Relaxed point defects in UMn6Ge6 (P6/mmm)

Each is one defect in a periodic cell, named by the atoms that it adds and removes. Nearby atoms may have rearranged, and its site needn't be the most stable one. Unless it was free, the lattice is the bulk crystal's, which may come from another functional.

One U vacancy (Ge24Mn24U3, net moment 48.8 μB), relaxed in r2SCAN:
51
Lattice="-5.2301 0 8.1585 -5.2301 0 -8.1585 5.2301 -9.0588 0" pbc="T T T"
Mn -1.312 -6.795 -6.11
Mn -3.918 -2.264 -6.11
Ge -5.23 0 -5.596
Ge -2.615 -4.529 -5.327
Ge -2.615 -7.556 -4.079
Ge 0 -6.026 -4.08
Ge -5.23 -3.033 -4.08
Ge -2.615 -1.503 -4.079
Ge -5.23 0 -2.936
Ge -2.615 -4.529 -2.831
Mn -3.918 -6.795 -2.048
Mn -1.297 -6.815 -2.038
Mn 1.297 -6.815 -2.038
Mn -5.23 -4.527 -2.018
Mn 0 -4.532 -2.018
Mn -1.312 -2.264 -2.048
Mn -6.527 -2.243 -2.038
Mn -3.933 -2.243 -2.038
Mn -7.821 0 -2.049
Mn -2.64 0 -2.049
Ge -2.686 -7.591 0
Ge 2.686 -7.591 0
Ge -5.23 -6.125 0
Ge 0 -6.041 0
U -2.615 -4.529 0
U 2.615 -4.529 0
Ge -5.23 -3.018 0
Ge 0 -2.934 0
Ge -7.916 -1.468 0
Ge -2.544 -1.468 0
U -5.23 0 0
Mn -3.918 -6.795 2.048
Mn -1.297 -6.815 2.038
Mn 1.297 -6.815 2.038
Mn -5.23 -4.527 2.018
Mn 0 -4.532 2.018
Mn -1.312 -2.264 2.048
Mn -6.527 -2.243 2.038
Mn -3.933 -2.243 2.038
Mn -7.821 0 2.049
Mn -2.64 0 2.049
Ge -2.615 -4.529 2.831
Ge -5.23 0 2.936
Ge -2.615 -7.556 4.079
Ge 0 -6.026 4.08
Ge -5.23 -3.033 4.08
Ge -2.615 -1.503 4.079
Ge -2.615 -4.529 5.327
Ge -5.23 0 5.596
Mn -1.312 -6.795 6.11
Mn -3.918 -2.264 6.11

One Mn vacancy (Ge24Mn23U4, net moment 47.1 μB), relaxed in r2SCAN:
51
Lattice="-5.2301 0 8.1585 -5.2301 0 -8.1585 5.2301 -9.0588 0" pbc="T T T"
U -2.615 -4.52 -8.146
Mn -1.318 -6.802 -6.124
Mn -3.941 -2.13 -6.12
Ge -2.615 -4.558 -5.321
Ge -5.37 0 -5.319
Ge -2.615 -7.558 -4.071
Ge -0.017 -6.036 -4.067
Ge -5.247 -3.023 -4.067
Ge -2.615 -1.465 -4.056
Ge -2.615 -4.507 -2.834
Ge -5.254 0 -2.833
Mn -2.615 0 -2.064
Mn -3.917 -6.78 -2.026
Mn -1.314 -6.78 -2.026
Mn 1.311 -6.794 -2.036
Mn -5.23 -4.529 -2.037
Mn 0 -4.529 -2.037
Mn -6.544 -2.279 -2.026
Mn -3.919 -2.265 -2.036
Mn -1.311 -2.265 -2.036
Mn -7.845 0 -2.016
Ge -2.615 -7.573 -0.015
Ge 2.615 -7.558 -0.01
Ge -5.235 -6.048 -0.003
Ge 0.005 -6.048 -0.003
U -2.615 -4.539 0.012
Ge -5.226 -3.011 -0.003
Ge -0.005 -3.011 -0.003
Ge -7.845 -1.486 -0.015
Ge -2.615 -1.501 -0.01
U -10.45 0 -0.002
U -5.24 0 -0.002
Mn -3.941 -6.929 2.039
Mn -1.289 -6.929 2.039
Mn 1.318 -6.802 2.035
Mn -5.23 -4.529 2.024
Mn 0 -4.529 2.024
Mn -3.912 -2.257 2.035
Mn -1.318 -2.257 2.035
Mn -6.519 -2.13 2.039
Mn -2.615 0 2.023
Ge -2.615 -4.501 2.837
Ge -5.09 0 2.839
Ge -2.615 -7.594 4.102
Ge 0.017 -6.036 4.092
Ge -5.213 -3.023 4.092
Ge -2.615 -1.501 4.087
Ge -2.615 -4.552 5.325
Ge -5.206 0 5.325
Mn -1.311 -6.794 6.122
Mn -3.917 -2.279 6.133

One Ge vacancy (Ge23Mn24U4, net moment 46.8 μB), relaxed in r2SCAN:
51
Lattice="-5.2301 0 8.1585 -5.2301 0 -8.1585 5.2301 -9.0588 0" pbc="T T T"
U -5.23 0 -7.76
Mn -1.331 -6.742 -6.158
Mn -3.899 -2.316 -6.158
Ge -2.615 -4.529 -5.329
Ge -2.578 -7.565 -4.088
Ge 0 -6.076 -4.1
Ge -5.23 -2.983 -4.1
Ge -2.652 -1.494 -4.088
Ge -2.615 -4.529 -2.842
Ge -5.23 0 -2.566
Mn -1.292 -6.84 -2.058
Mn 1.292 -6.84 -2.058
Mn -6.522 -2.219 -2.058
Mn -3.939 -2.219 -2.058
Mn -3.913 -6.797 -2.041
Mn 0 -4.555 -2.047
Mn -5.23 -4.504 -2.047
Mn -1.317 -2.262 -2.041
Mn -7.841 0 -2.041
Mn -2.619 0 -2.041
Ge -2.605 -7.552 -0.004
Ge 2.605 -7.552 -0.004
Ge 0 -6.06 -0.016
Ge -5.23 -6.031 -0.023
U -2.615 -4.529 -0.013
Ge -5.23 -2.999 -0.016
Ge 0 -3.027 -0.023
Ge -7.835 -1.506 -0.004
Ge -2.625 -1.506 -0.004
U -5.23 0 0.216
Mn -3.899 -6.742 2
Mn 0 -4.551 2.012
Mn -5.23 -4.507 2.012
Mn -1.331 -2.316 2
Mn -7.804 0 2.035
Mn -2.656 0 2.035
Mn -1.286 -6.802 2.05
Mn 1.286 -6.802 2.05
Mn -6.516 -2.257 2.05
Mn -3.944 -2.257 2.05
Ge -2.615 -4.529 2.83
Ge -5.23 0 2.998
Ge -2.652 -7.565 4.071
Ge 0 -6.024 4.095
Ge -5.23 -3.035 4.095
Ge -2.578 -1.494 4.071
Ge -2.615 -4.529 5.317
Ge -5.23 0 5.514
Mn -1.317 -6.797 6.118
Mn -3.913 -2.262 6.118
U -2.615 -4.529 8.145
